Relaxed structures from a DFT study of C substituting for Si at the coincidence interface of Si-terminated NiSi2(111) with Ti-terminated TiN(111)

They can include metastable forms and reference structures, such as a clean host or a free molecule. Learned potentials proposed many of the starting structures, and made any amorphous part.

A periodic cell (CN36Ni35Si69Ti48), relaxed in r2SCAN with the first 45 atoms held:
189
Lattice="9.52 3.2978 0 -7.616 6.5957 0 0 0 25.4853" pbc="T T T"
N 3.16 1.16 19.832
N 0.298 1.735 19.925
N 5.089 3.35 19.925
N -3.524 4.99 19.925
N -2.553 2.259 19.969
N 7.909 2.808 19.999
N 2.236 3.923 19.963
N -0.642 4.45 19.999
N -6.387 5.575 19.963
N 4.115 6.116 19.999
N 1.256 6.656 20.042
N -1.602 7.174 19.963
Ti 4.713 1.685 20.968
Ti 1.928 2.243 20.968
Ti -4.779 6.147 20.968
Ti -0.06 0.109 21.111
Ti 3.859 4.474 21.111
Ti -1.936 5.493 21.111
Ti -0.968 2.774 21.222
Ti -3.791 3.374 21.222
Ti 6.621 3.927 21.222
Ti 0.981 4.978 21.207
Ti 2.846 7.258 21.207
Ti -0.061 7.733 21.207
Si 1.123 2.339 23.24
Si 5.199 2.334 23.24
Si -4.46 5.403 23.24
Si 2.999 5.609 23.225
Si -0.523 5.67 23.225
Si 1.291 8.69 23.225
Si -2.553 2.259 23.274
Ni 3.16 1.16 23.7
Ni -0.689 1.115 23.899
Ni -2.493 4.446 23.899
Ni 5.044 4.515 23.899
Ni 1.221 4.475 24.158
Ni 3.162 7.718 24.158
Ni -0.617 7.777 24.158
Si -0.659 3.339 24.746
Si 3.171 3.349 24.654
Si 6.956 3.378 24.746
Si -6.358 6.672 24.654
Si -2.567 6.651 24.654
Si 5.086 6.657 24.746
Si 1.256 6.656 24.872
Si 3.158 1.186 0.661
Si -0.656 1.172 0.767
Si -2.55 4.481 0.761
Si 5.057 4.489 0.763
Si 1.254 4.492 0.913
Si -0.649 7.778 0.913
Si 3.143 7.784 0.907
Ni -0.674 3.36 1.601
Ni 3.194 3.369 1.572
Ni 6.953 3.415 1.622
Ni -6.356 6.726 1.572
Ni -2.596 6.663 1.564
Ni 5.081 6.682 1.591
Ni 1.251 6.688 1.718
Si -2.568 2.301 2.399
Si 1.267 2.308 2.368
Si 5.061 2.265 2.382
Si -4.478 5.589 2.38
Si -0.676 5.577 2.378
Si 3.175 5.582 2.391
Si 1.258 8.911 2.392
Si -0.664 3.402 3.933
Si 3.179 3.404 3.932
Si -6.359 6.742 3.928
Si -2.585 6.69 3.922
Si 5.05 6.718 3.928
Si 6.948 3.427 3.96
Si 1.245 6.72 4.003
Ni -2.585 2.346 4.721
Ni 5.067 2.272 4.733
Ni 1.267 2.353 4.703
Ni -4.49 5.605 4.722
Ni -0.671 5.601 4.7
Ni 3.156 5.624 4.732
Ni 1.255 8.94 4.725
Si -0.65 1.263 5.448
Si 3.128 1.211 5.546
Si -2.569 4.547 5.524
Si 1.244 4.53 5.534
Si 5.05 4.495 5.467
Si -0.636 7.794 5.519
Si 3.141 7.829 5.56
Si -2.589 2.379 7.045
Si 1.237 2.346 7.108
Si 5.022 2.281 7.099
Si -0.636 5.617 7.07
Si 3.134 5.64 7.085
Si -4.467 5.651 7.099
Si 1.269 8.974 7.084
Ni -0.711 1.317 7.682
Ni 5.004 4.501 7.743
Ni 3.081 1.209 7.848
Ni -2.522 4.593 7.834
Ni -0.63 7.795 7.834
Ni 1.262 4.562 7.855
Ni 3.139 7.864 7.915
Si 6.968 3.469 8.46
Si 5.096 6.723 8.492
Si -0.589 3.41 8.723
Si 3.148 3.355 8.721
Si 1.29 6.714 8.7
Si -6.556 6.797 8.794
Si -2.626 6.812 8.758
Si 5.238 4.506 10.041
Si -2.364 4.641 10.13
Si 1.41 4.518 10.246
Si -0.522 7.852 10.159
Si 3.388 7.805 10.259
C 0.046 0.336 10.397
Ni 7.259 3.515 10.694
Ni 5.315 6.665 10.699
Ni 3.359 3.531 11.003
Ni 1.456 6.743 11.034
Ni -0.538 3.662 11.067
Ni -2.381 6.878 11.117
Si 1.337 8.876 11.648
Si 3.25 1.315 11.7
Si 0.095 1.644 11.691
Si -2.453 2.339 11.684
Si 5.413 2.648 11.674
Si 3.448 5.697 11.663
Si -0.486 5.804 11.671
Ni -6.035 6.358 11.694
Si -4.02 5.319 11.755
Ti 1.885 2.224 13.715
Ti -3.845 3.347 13.702
Ti 6.692 3.86 13.709
Ti 0.937 5.023 13.692
Ti 2.796 7.232 13.718
Ti -0.006 7.709 13.717
Ti -0.958 2.802 13.766
Ti 3.797 4.402 13.797
Ti -1.925 5.548 13.765
Ti 0 0.059 13.884
Ti 4.757 1.665 13.858
Ti -4.779 6.139 13.918
N 0.632 3.368 14.916
N -2.255 3.891 14.919
N -5.113 4.441 14.936
N 5.394 4.984 14.891
N 2.531 5.557 14.914
N 1.567 0.641 15.009
N -1.288 1.166 14.958
N 6.364 2.238 14.96
N 3.476 2.783 14.954
N -0.314 6.081 14.958
N -3.173 6.626 15.002
N 1.548 8.28 14.976
Ti 3.16 1.171 16.194
Ti 0.304 1.721 16.189
Ti -2.563 2.249 16.155
Ti 7.909 2.795 16.187
Ti 5.078 3.362 16.169
Ti 2.208 3.911 16.152
Ti -0.647 4.443 16.156
Ti -3.498 4.978 16.183
Ti -6.366 5.537 16.201
Ti 4.114 6.104 16.151
Ti 1.268 6.64 16.179
Ti -1.589 7.187 16.183
N 4.769 1.708 17.438
N 1.881 2.275 17.439
N 3.798 4.471 17.437
N 0.943 5.005 17.449
N -1.898 5.531 17.448
N -4.777 6.085 17.444
N -0.035 0.054 17.455
N -0.977 2.807 17.455
N -3.825 3.345 17.453
N 6.652 3.91 17.454
N 2.834 7.196 17.458
N -0.003 7.738 17.463
Ti 1.558 0.604 18.683
Ti -1.286 1.157 18.743
Ti 6.36 2.259 18.731
Ti 3.48 2.822 18.675
Ti 0.608 3.382 18.728
Ti -2.232 3.905 18.739
Ti -5.106 4.427 18.732
Ti 5.378 5.008 18.735
Ti -3.174 6.642 18.681
Ti 2.521 5.562 18.758
Ti -0.32 6.104 18.761
Ti 1.569 8.293 18.768

A periodic cell (CN36Ni35Si69Ti48), relaxed in r2SCAN with the first 45 atoms held:
189
Lattice="9.52 3.2978 0 -7.616 6.5957 0 0 0 25.4853" pbc="T T T"
N 3.16 1.16 19.832
N 0.298 1.735 19.925
N 5.089 3.35 19.925
N -3.524 4.99 19.925
N -2.553 2.259 19.969
N 7.909 2.808 19.999
N 2.236 3.923 19.963
N -0.642 4.45 19.999
N -6.387 5.575 19.963
N 4.115 6.116 19.999
N 1.256 6.656 20.042
N -1.602 7.174 19.963
Ti 4.713 1.685 20.968
Ti 1.928 2.243 20.968
Ti -4.779 6.147 20.968
Ti -0.06 0.109 21.111
Ti 3.859 4.474 21.111
Ti -1.936 5.493 21.111
Ti -0.968 2.774 21.222
Ti -3.791 3.374 21.222
Ti 6.621 3.927 21.222
Ti 0.981 4.978 21.207
Ti 2.846 7.258 21.207
Ti -0.061 7.733 21.207
Si 1.123 2.339 23.24
Si 5.199 2.334 23.24
Si -4.46 5.403 23.24
Si 2.999 5.609 23.225
Si -0.523 5.67 23.225
Si 1.291 8.69 23.225
Si -2.553 2.259 23.274
Ni 3.16 1.16 23.7
Ni -0.689 1.115 23.899
Ni -2.493 4.446 23.899
Ni 5.044 4.515 23.899
Ni 1.221 4.475 24.158
Ni 3.162 7.718 24.158
Ni -0.617 7.777 24.158
Si -0.659 3.339 24.746
Si 3.171 3.349 24.654
Si 6.956 3.378 24.746
Si -6.358 6.672 24.654
Si -2.567 6.651 24.654
Si 5.086 6.657 24.746
Si 1.256 6.656 24.872
Si 3.159 1.161 0.652
Si -0.652 1.158 0.76
Si -2.548 4.457 0.759
Si 5.062 4.462 0.76
Si 1.255 4.466 0.91
Si -0.642 7.753 0.91
Si 3.153 7.753 0.91
Ni -0.677 3.341 1.61
Ni 3.195 3.334 1.557
Ni 6.967 3.392 1.611
Ni -2.592 6.638 1.557
Ni 5.093 6.641 1.609
Ni -6.357 6.701 1.558
Ni 1.256 6.657 1.712
Si 5.074 2.241 2.36
Si -2.552 2.26 2.429
Si 1.266 2.278 2.36
Si 3.176 5.539 2.387
Si -4.476 5.558 2.36
Si -0.671 5.553 2.387
Si 1.264 8.878 2.388
Si 3.188 3.343 3.906
Si -0.661 3.358 3.945
Si 6.976 3.37 3.946
Si -2.578 6.641 3.906
Si 5.071 6.645 3.945
Si -6.359 6.687 3.907
Si 1.257 6.656 3.991
Ni 5.091 2.231 4.691
Ni 1.267 2.297 4.691
Ni -4.493 5.548 4.692
Ni 3.159 5.538 4.722
Ni -0.663 5.569 4.721
Ni 1.274 8.862 4.722
Ni -2.553 2.26 4.783
Si -0.615 1.164 5.489
Si 3.16 1.16 5.479
Si 5.052 4.427 5.49
Si -2.571 4.485 5.491
Si 1.24 4.471 5.535
Si 3.158 7.735 5.535
Si -0.628 7.764 5.535
Si 5.062 2.245 7.045
Si 1.272 2.268 7.046
Si -4.468 5.57 7.046
Si -2.553 2.263 7.091
Si 3.123 5.522 7.076
Si -0.66 5.611 7.075
Si 1.308 8.843 7.077
Ni -0.589 1.127 7.784
Ni 3.161 1.163 7.762
Ni 5.003 4.425 7.785
Ni -2.549 4.532 7.786
Ni 1.209 4.47 7.888
Ni 3.177 7.713 7.888
Ni -0.617 7.794 7.888
Si -0.694 3.324 8.592
Si 6.958 3.419 8.589
Si 5.121 6.639 8.594
Si 3.084 3.259 8.72
Si -6.234 6.646 8.718
Si 1.255 6.659 8.7
Si -2.603 6.778 8.723
Si -0.488 1.022 10.068
Si 4.863 4.392 10.068
Si -2.508 4.673 10.069
Si 1.133 4.439 10.219
Si 3.234 7.666 10.219
Si -0.606 7.877 10.22
Ni -1.114 3.077 10.872
Ni 6.956 3.897 10.869
Ni 5.557 6.391 10.873
Ni 2.957 3.413 11.13
Ni -6.301 6.46 11.128
Ni 1.255 6.658 11.076
Ni -2.406 6.813 11.133
Si 0.881 2.248 11.657
Si 5.234 2.596 11.659
Si -4.256 5.239 11.655
Si -0.656 5.337 11.689
Si 3.365 5.669 11.69
Si 1.07 8.974 11.689
Si 3.16 1.163 11.787
C -2.549 2.259 12.182
Ti -0.992 2.834 13.642
Ti -3.833 3.324 13.641
Ti 6.685 3.917 13.641
Ti 0.963 5.033 13.742
Ti 2.808 7.215 13.746
Ti -0.005 7.722 13.742
Ti 0.025 0.06 13.842
Ti 3.772 4.426 13.841
Ti -1.935 5.592 13.841
Ti 4.744 1.678 13.877
Ti 1.919 2.275 13.876
Ti -4.802 6.125 13.874
N -1.28 1.175 14.889
N 6.361 2.254 14.94
N 0.612 3.386 14.941
N -2.25 3.904 14.888
N -5.11 4.437 14.94
N 5.391 4.997 14.889
N 1.565 0.642 15.012
N 3.508 2.8 15.012
N 2.536 5.578 14.961
N -0.319 6.086 14.961
N -3.212 6.633 15.012
N 1.548 8.305 14.961
Ti -2.553 2.26 16.117
Ti 3.159 1.16 16.209
Ti 0.284 1.725 16.18
Ti 7.906 2.809 16.166
Ti 5.087 3.367 16.179
Ti 2.215 3.926 16.194
Ti -0.643 4.448 16.166
Ti -3.51 4.983 16.179
Ti -6.38 5.555 16.194
Ti 4.117 6.117 16.167
Ti 1.255 6.656 16.187
Ti -1.589 7.191 16.193
N 4.769 1.716 17.447
N 1.873 2.276 17.446
N -0.98 2.811 17.45
N -3.817 3.346 17.45
N -4.78 6.083 17.447
N -0.039 0.059 17.45
N 6.659 3.919 17.45
N 3.805 4.48 17.45
N 0.939 5.016 17.463
N -1.904 5.536 17.45
N 2.834 7.203 17.463
N -0.007 7.751 17.463
Ti 1.556 0.605 18.683
Ti -1.286 1.159 18.735
Ti 6.363 2.26 18.733
Ti 3.481 2.826 18.683
Ti 0.605 3.384 18.732
Ti -2.232 3.906 18.736
Ti -5.105 4.431 18.733
Ti 5.381 5.011 18.735
Ti -3.174 6.644 18.683
Ti 2.52 5.565 18.765
Ti -0.322 6.107 18.765
Ti 1.568 8.297 18.766

A slab (CN36Ni35Si69Ti48, net moment 4.9 μB), relaxed in r2SCAN with the first 45 atoms held:
189
Lattice="9.52 3.2978 0 -7.616 6.5957 0 0 0 36.29" pbc="T T F"
N 3.157 1.159 12.534
N 0.295 1.735 12.628
N 5.086 3.35 12.628
N -3.527 4.989 12.628
N -2.555 2.259 12.672
N 7.907 2.807 12.701
N 2.234 3.922 12.666
N -0.645 4.449 12.701
N -6.39 5.574 12.666
N 4.113 6.116 12.701
N 1.253 6.656 12.745
N -1.605 7.173 12.666
Ti 4.711 1.685 13.67
Ti 1.925 2.243 13.67
Ti -4.781 6.147 13.67
Ti -0.062 0.108 13.814
Ti 3.856 4.473 13.814
Ti -1.939 5.492 13.814
Ti -0.971 2.774 13.925
Ti -3.793 3.373 13.925
Ti 6.619 3.927 13.925
Ti 0.979 4.978 13.91
Ti 2.844 7.257 13.91
Ti -0.063 7.733 13.91
Si 1.121 2.339 15.942
Si 5.196 2.333 15.942
Si -4.462 5.402 15.942
Si 2.997 5.608 15.928
Si -0.526 5.669 15.928
Si 1.288 8.69 15.928
Si -2.555 2.259 15.977
Ni 3.157 1.159 16.403
Ni -0.691 1.114 16.601
Ni -2.496 4.445 16.601
Ni 5.042 4.515 16.601
Ni 1.219 4.474 16.86
Ni 3.159 7.717 16.86
Ni -0.619 7.776 16.86
Si -0.662 3.339 17.449
Si 3.169 3.348 17.356
Si 6.954 3.377 17.449
Si -6.36 6.671 17.356
Si -2.569 6.651 17.356
Si 5.083 6.656 17.449
Si 1.253 6.656 17.575
C -3.504 5.001 5.289
Ti -3.812 3.41 6.423
Ti -1.972 5.536 6.421
Ti -4.731 6.065 6.418
Ti -0.007 0.061 6.513
Ti 4.748 1.711 6.505
Ti 1.885 2.247 6.51
Ti -0.972 2.809 6.505
Ti 6.641 3.922 6.513
Ti 3.804 4.469 6.512
Ti 0.921 5.015 6.516
Ti 2.839 7.203 6.51
Ti -0.02 7.744 6.515
N 1.557 0.617 7.652
N -1.29 1.159 7.661
N 6.329 2.255 7.658
N 3.475 2.81 7.651
N 0.619 3.36 7.657
N -2.237 3.908 7.666
N -5.092 4.46 7.661
N 5.376 4.997 7.664
N 2.524 5.562 7.661
N -0.318 6.107 7.663
N -3.188 6.649 7.655
N 1.568 8.303 7.66
Ti 3.142 1.159 8.859
Ti 0.287 1.722 8.89
Ti -2.565 2.25 8.895
Ti 7.914 2.805 8.891
Ti 5.062 3.345 8.89
Ti 2.209 3.914 8.88
Ti -0.641 4.468 8.893
Ti -3.509 5.003 8.887
Ti -6.372 5.57 8.881
Ti 4.115 6.098 8.894
Ti 1.267 6.661 8.91
Ti -1.587 7.193 8.882
N 4.753 1.703 10.136
N 1.881 2.267 10.138
N -4.781 6.097 10.138
N -0.037 0.053 10.159
N -0.975 2.811 10.167
N -3.821 3.357 10.17
N 6.646 3.909 10.169
N 3.795 4.477 10.159
N 0.944 5.014 10.172
N -1.903 5.543 10.16
N 2.837 7.211 10.17
N -0.014 7.746 10.172
Ti 1.56 0.601 11.381
Ti 6.358 2.26 11.441
Ti 3.474 2.822 11.382
Ti 0.604 3.381 11.439
Ti -2.234 3.909 11.446
Ti -5.107 4.434 11.434
Ti -3.178 6.649 11.377
Ti -1.287 1.156 11.451
Ti 5.375 5.011 11.452
Ti 2.514 5.565 11.475
Ti -0.325 6.108 11.474
Ti 1.567 8.294 11.475
Si 3.159 1.159 18.837
Si -0.652 1.153 18.947
Si -2.546 4.457 18.946
Si 5.057 4.464 18.947
Si 1.253 4.466 19.094
Si -0.641 7.751 19.095
Si 3.151 7.751 19.094
Ni 3.188 3.332 19.737
Ni -2.589 6.64 19.739
Ni -6.353 6.695 19.739
Ni -0.672 3.335 19.786
Ni 6.957 3.389 19.782
Ni 5.092 6.649 19.787
Ni 1.256 6.655 19.906
Si 5.066 2.243 20.54
Si 1.265 2.269 20.544
Si -4.471 5.561 20.545
Si -2.554 2.258 20.59
Si -0.674 5.544 20.561
Si 3.182 5.536 20.561
Si 1.259 8.884 20.556
Si -0.66 3.347 22.117
Si 3.176 3.34 22.086
Si 6.963 3.373 22.111
Si -2.569 6.647 22.087
Si -6.353 6.678 22.087
Si 5.078 6.654 22.118
Si 1.26 6.657 22.182
Ni 5.076 2.244 22.87
Ni -2.556 2.257 22.919
Ni 1.259 2.274 22.881
Ni -0.667 5.55 22.888
Ni 3.179 5.535 22.888
Ni -4.47 5.557 22.885
Ni 1.26 8.884 22.877
Si -0.644 1.174 23.684
Si 3.159 1.165 23.66
Si 5.07 4.439 23.685
Si -2.564 4.457 23.678
Si 1.254 4.462 23.681
Si -0.64 7.756 23.666
Si 3.152 7.75 23.66
Si -2.56 2.264 25.242
Si 1.253 2.266 25.228
Si 5.066 2.25 25.214
Si 3.166 5.547 25.235
Si -4.461 5.56 25.231
Si -0.654 5.559 25.236
Si 1.264 8.869 25.22
Ni -0.65 1.171 25.998
Ni 3.159 1.172 25.967
Ni 5.064 4.441 26
Ni -2.555 4.459 25.984
Ni 1.253 4.462 26.005
Ni -0.637 7.763 25.982
Ni 3.149 7.75 25.968
Si 3.156 3.342 26.807
Si -0.668 3.373 26.806
Si 6.971 3.36 26.793
Si -6.346 6.65 26.774
Si -2.568 6.655 26.772
Si 1.267 6.669 26.803
Si 5.057 6.67 26.775
Si 3.159 1.134 28.407
Si -0.654 1.165 28.364
Si 5.067 4.441 28.365
Si -2.576 4.477 28.416
Si 1.257 4.457 28.378
Si -0.635 7.764 28.356
Si 3.185 7.764 28.407
Ni 5.066 6.606 29.003
Ni -6.398 6.675 29.003
Ni -2.51 6.688 29
Ni -0.625 3.343 29.071
Ni 3.163 3.386 29.073
Ni 6.973 3.358 29.076
Ni 1.231 6.646 29.069
Si 1.271 2.233 29.776
Si 5.052 2.24 29.769
Si -2.566 2.282 29.767
Si -0.678 5.559 29.77
Si 3.17 5.582 29.773
Si 1.285 8.855 29.766

A slab (CN36Ni35Si69Ti48, net moment 7.3 μB), relaxed in r2SCAN with the first 45 atoms held:
189
Lattice="9.52 3.2978 0 -7.616 6.5957 0 0 0 36.29" pbc="T T F"
N 3.157 1.159 12.534
N 0.295 1.735 12.628
N 5.086 3.35 12.628
N -3.527 4.989 12.628
N -2.555 2.259 12.672
N 7.907 2.807 12.701
N 2.234 3.922 12.666
N -0.645 4.449 12.701
N -6.39 5.574 12.666
N 4.113 6.116 12.701
N 1.253 6.656 12.745
N -1.605 7.173 12.666
Ti 4.711 1.685 13.67
Ti 1.925 2.243 13.67
Ti -4.781 6.147 13.67
Ti -0.062 0.108 13.814
Ti 3.856 4.473 13.814
Ti -1.939 5.492 13.814
Ti -0.971 2.774 13.925
Ti -3.793 3.373 13.925
Ti 6.619 3.927 13.925
Ti 0.979 4.978 13.91
Ti 2.844 7.257 13.91
Ti -0.063 7.733 13.91
Si 1.121 2.339 15.942
Si 5.196 2.333 15.942
Si -4.462 5.402 15.942
Si 2.997 5.608 15.928
Si -0.526 5.669 15.928
Si 1.288 8.69 15.928
Si -2.555 2.259 15.977
Ni 3.157 1.159 16.403
Ni -0.691 1.114 16.601
Ni -2.496 4.445 16.601
Ni 5.042 4.515 16.601
Ni 1.219 4.474 16.86
Ni 3.159 7.717 16.86
Ni -0.619 7.776 16.86
Si -0.662 3.339 17.449
Si 3.169 3.348 17.356
Si 6.954 3.377 17.449
Si -6.36 6.671 17.356
Si -2.569 6.651 17.356
Si 5.083 6.656 17.449
Si 1.253 6.656 17.575
Ti -0.021 0.061 6.503
Ti 4.747 1.713 6.5
Ti 1.883 2.263 6.5
Ti -0.972 2.81 6.503
Ti -3.823 3.357 6.503
Ti 6.648 3.912 6.503
Ti 3.792 4.463 6.503
Ti 0.933 5.01 6.506
Ti -1.918 5.555 6.503
Ti -4.777 6.104 6.5
Ti 2.839 7.205 6.506
Ti -0.015 7.758 6.506
N 1.566 0.61 7.652
N -1.29 1.159 7.663
N 6.33 2.258 7.66
N 3.475 2.813 7.652
N 0.62 3.36 7.66
N -2.235 3.906 7.663
N -5.096 4.459 7.66
N 5.378 5.011 7.664
N 2.523 5.562 7.663
N -0.33 6.104 7.662
N -3.187 6.654 7.652
N 1.565 8.304 7.662
Ti 3.157 1.16 8.859
Ti 0.298 1.713 8.882
Ti -2.555 2.26 8.896
Ti 7.915 2.807 8.893
Ti 5.065 3.36 8.882
Ti 2.208 3.915 8.882
Ti -0.648 4.458 8.893
Ti -3.509 5.003 8.882
Ti -6.371 5.557 8.882
Ti 4.107 6.11 8.893
Ti 1.253 6.657 8.902
Ti -1.599 7.2 8.882
N 4.754 1.711 10.137
N 1.881 2.268 10.137
N -4.78 6.097 10.137
N -0.037 0.054 10.159
N -0.97 2.807 10.169
N -3.822 3.359 10.169
N 6.646 3.911 10.169
N 3.795 4.479 10.159
N 0.943 5.014 10.172
N -1.904 5.543 10.159
N 2.83 7.209 10.172
N -0.015 7.746 10.172
Ti 1.559 0.603 11.381
Ti 6.358 2.259 11.44
Ti 3.474 2.821 11.381
Ti 0.604 3.382 11.44
Ti -5.107 4.433 11.44
Ti -3.178 6.649 11.381
Ti -1.287 1.156 11.452
Ti -2.234 3.908 11.452
Ti 5.375 5.01 11.452
Ti 2.515 5.564 11.475
Ti -0.323 6.109 11.475
Ti 1.567 8.294 11.475
Si 3.157 1.158 18.836
Si -0.653 1.153 18.946
Si -2.547 4.46 18.946
Si 5.057 4.464 18.946
Si 1.252 4.466 19.095
Si -0.642 7.752 19.095
Si 3.153 7.75 19.096
Ni 3.187 3.332 19.737
Ni -2.591 6.644 19.741
Ni -6.358 6.693 19.741
Ni -0.674 3.336 19.786
Ni 6.957 3.389 19.785
Ni 5.095 6.647 19.789
Ni 1.255 6.656 19.905
Si 5.065 2.247 20.547
Si 1.263 2.268 20.544
Si -4.473 5.561 20.545
Si -2.553 2.256 20.598
Si -0.677 5.546 20.56
Si 3.181 5.537 20.56
Si 1.255 8.882 20.563
Si -0.659 3.347 22.115
Si 3.172 3.343 22.083
Si 6.96 3.373 22.114
Si -6.361 6.675 22.088
Si -2.573 6.654 22.089
Si 5.082 6.651 22.119
Si 1.254 6.655 22.18
Ni -2.548 2.255 22.936
Ni 1.256 2.272 22.882
Ni 5.07 2.255 22.887
Ni 3.179 5.537 22.888
Ni -4.473 5.556 22.884
Ni -0.674 5.55 22.889
Ni 1.25 8.876 22.894
Si -0.641 1.167 23.697
Si 3.156 1.164 23.664
Si 5.069 4.449 23.697
Si -2.569 4.456 23.683
Si 1.25 4.462 23.669
Si -0.654 7.754 23.679
Si 3.149 7.75 23.664
Si 1.254 2.263 25.218
Si 5.063 2.272 25.224
Si 3.162 5.549 25.223
Si -4.464 5.557 25.215
Si -0.661 5.553 25.224
Si 1.24 8.856 25.231
Si -2.542 2.25 25.252
Ni -0.633 1.15 26.032
Ni 3.159 1.168 25.986
Ni -2.559 4.454 26.005
Ni 1.25 4.46 25.997
Ni 5.068 4.465 26.031
Ni 3.146 7.749 25.986
Ni -0.667 7.752 26.015
Si -0.645 3.351 26.788
Si 3.158 3.37 26.785
Si 6.969 3.357 26.807
Si -6.347 6.647 26.785
Si -2.567 6.65 26.784
Si 1.236 6.653 26.784
Si 5.054 6.664 26.787
Si 3.168 1.191 28.338
Si 3.124 7.739 28.337
Si -0.59 1.107 28.411
Si -2.539 4.436 28.351
Si 1.253 4.454 28.386
Si 5.08 4.522 28.41
Si -0.719 7.732 28.403
Ni -0.629 3.31 29.064
Ni 3.185 3.4 29.062
Ni 6.971 3.354 29.087
Ni -6.189 6.558 29.065
Ni -2.709 6.563 29.067
Ni 1.199 6.656 29.061
Ni 5.053 6.834 29.069
C -4.446 5.549 29.31
Si 1.302 2.218 29.797
Si 5.045 2.219 29.802
Si -2.58 2.291 29.801
Si -0.705 5.533 29.793
Si 3.163 5.612 29.794
Si 1.303 8.855 29.799
